Relaxed surfaces of Ba2SiTe4 (P21/m)

Miller indices refer to the conventional cell with roughly a = 7.5 Å, b = 7.6 Å, c = 9.7 Å, beta = 108.9°. A slab's termination, or an adsorbate's site, needn't be the most stable one. Unless it was free, the lattice is the bulk crystal's, which may come from another functional.

A (10-1) slab (8 Ba, 4 Si and 16 Te atoms), relaxed in r2SCAN+rVV10:
28
Lattice="7.6052 0 0 0 10.1123 0 0 0 27.0344" pbc="T T F"
Ba 1.901 2.701 8.244
Te 1.901 6.097 8.211
Te 0.083 9.895 8.493
Te 3.719 9.895 8.493
Te 5.704 3.375 8.849
Ba 5.704 7.014 8.882
Si 5.704 0.919 9.466
Si 1.901 5.667 10.676
Ba 1.901 9.73 11.533
Te 1.901 3.281 11.565
Te 3.849 6.785 11.773
Te 7.559 6.785 11.773
Te 5.704 0.431 11.953
Ba 5.704 3.851 12.401
Ba 1.901 5.849 14.634
Te 1.901 9.268 15.082
Te 0.046 2.915 15.261
Te 3.756 2.915 15.261
Te 5.704 6.419 15.47
Ba 5.704 10.082 15.501
Si 5.704 4.032 16.359
Si 1.901 8.781 17.569
Ba 1.901 2.686 18.153
Te 1.901 6.324 18.185
Te 3.886 9.917 18.542
Te 7.522 9.917 18.542
Te 5.704 3.602 18.824
Ba 5.704 6.999 18.791

A (011) slab (8 Ba, 4 Si and 16 Te atoms), relaxed in r2SCAN+rVV10:
28
Lattice="7.4838 0 0 3.1152 11.8748 0 0 0 25.438" pbc="T T F"
Te 8.644 6.649 8.015
Te 4.579 9.363 7.994
Te 3.079 2.989 8.279
Ba 0.421 0.847 8.386
Ba 5.231 6.036 8.78
Te 7.986 11.358 9.251
Si 1.631 4.682 9.438
Si 5.978 10.027 9.963
Te 7.037 3.564 10.419
Ba 9.736 8.825 10.793
Te 4.55 11.574 11.342
Te 3.003 5.397 11.424
Te 6.325 8.075 11.521
Ba 4.038 2.052 11.681
Ba 7.815 5.556 13.757
Te 8.643 11.408 13.917
Te 1.366 2.211 14.014
Te 2.934 7.908 14.096
Ba 5.231 10.658 14.645
Te 4.816 4.044 15.019
Si 8.99 9.456 15.475
Si 2.738 2.926 16
Te 6.981 8.125 16.187
Ba 6.621 1.573 16.658
Ba 3.947 6.761 17.052
Te 1.29 4.619 17.159
Te 3.209 0.959 17.423
Te 2.905 10.12 17.444

A (010) slab (8 Ba, 4 Si and 16 Te atoms), relaxed in r2SCAN+rVV10:
28
Lattice="7.4838 0 0 3.1152 9.1199 0 0 0 31.1241" pbc="T T F"
Te 6.361 6.487 7.992
Si 4.887 7.109 9.866
Te 1.221 0.466 9.988
Te 2.848 5.641 10.068
Ba 8.451 8.476 10.109
Ba 7.457 3.903 10.205
Te 4.612 2.443 11.565
Te 6.215 6.607 11.956
Ba 2.301 0.415 13.64
Si 6.005 1.86 13.58
Ba 3.513 5.236 13.624
Te 9.481 8.502 13.733
Te 8.017 3.374 13.753
Te 4.534 2.449 15.511
Te 6.065 6.671 15.613
Te 1.118 0.618 17.391
Te 2.582 5.746 17.371
Ba 7.086 3.884 17.5
Si 4.594 7.259 17.544
Ba 8.298 8.704 17.484
Te 4.384 2.513 19.169
Te 5.987 6.677 19.559
Ba 3.142 5.217 20.919
Ba 2.148 0.644 21.015
Te 7.751 3.479 21.056
Te 9.378 8.654 21.136
Si 5.712 2.011 21.258
Te 4.238 2.633 23.132

A (11-2) slab (12 Ba, 6 Si and 24 Te atoms), relaxed in r2SCAN+rVV10 with the first 18 atoms held:
42
Lattice="10.6699 0 0 2.3565 12.4315 0 0 0 27.5809" pbc="T T F"
Te 11.509 12.336 11.742
Te 5.039 9.847 11.813
Te 4.925 5.789 11.926
Te 11.394 8.278 11.854
Te 4.922 1.622 12.205
Ba 1.76 5.152 13.315
Si 5.312 7.838 13.298
Ba 8.54 11.013 13.275
Te 1.112 1.663 13.64
Te 7.716 7.656 13.941
Si 3.516 1.481 14.283
Ba 7.068 4.167 14.266
Ba 2.645 10.737 14.306
Te 3.906 7.697 15.376
Te 8.104 1.041 15.727
Te 3.903 3.53 15.655
Te 10.346 9.414 15.839
Te 6.145 11.903 15.768
Te 10.072 2.128 7.869
Te 10.319 6.331 8.021
Te 2.086 10.433 8.369
Si 10.598 4.164 9.2
Ba 2.769 7.278 9.414
Te 8.735 10.588 9.612
Ba 7.288 1.682 9.672
Te 2.303 3.907 10.008
Ba 1.479 0.554 10.273
Si 11.156 10.317 10.257
Ba 8.195 7.305 10.535
Te 9.189 4.106 11.392
Te 10.309 5.213 16.189
Ba 0.633 2.014 17.045
Ba 7.349 8.764 17.308
Si 10.698 11.433 17.324
Te 6.525 5.411 17.573
Ba 1.54 7.636 17.909
Te 2.45 11.162 17.969
Ba 6.059 2.041 18.167
Si 8.9 5.154 18.381
Te 9.098 11.317 19.212
Te 9.179 2.987 19.56
Te 9.426 7.19 19.711
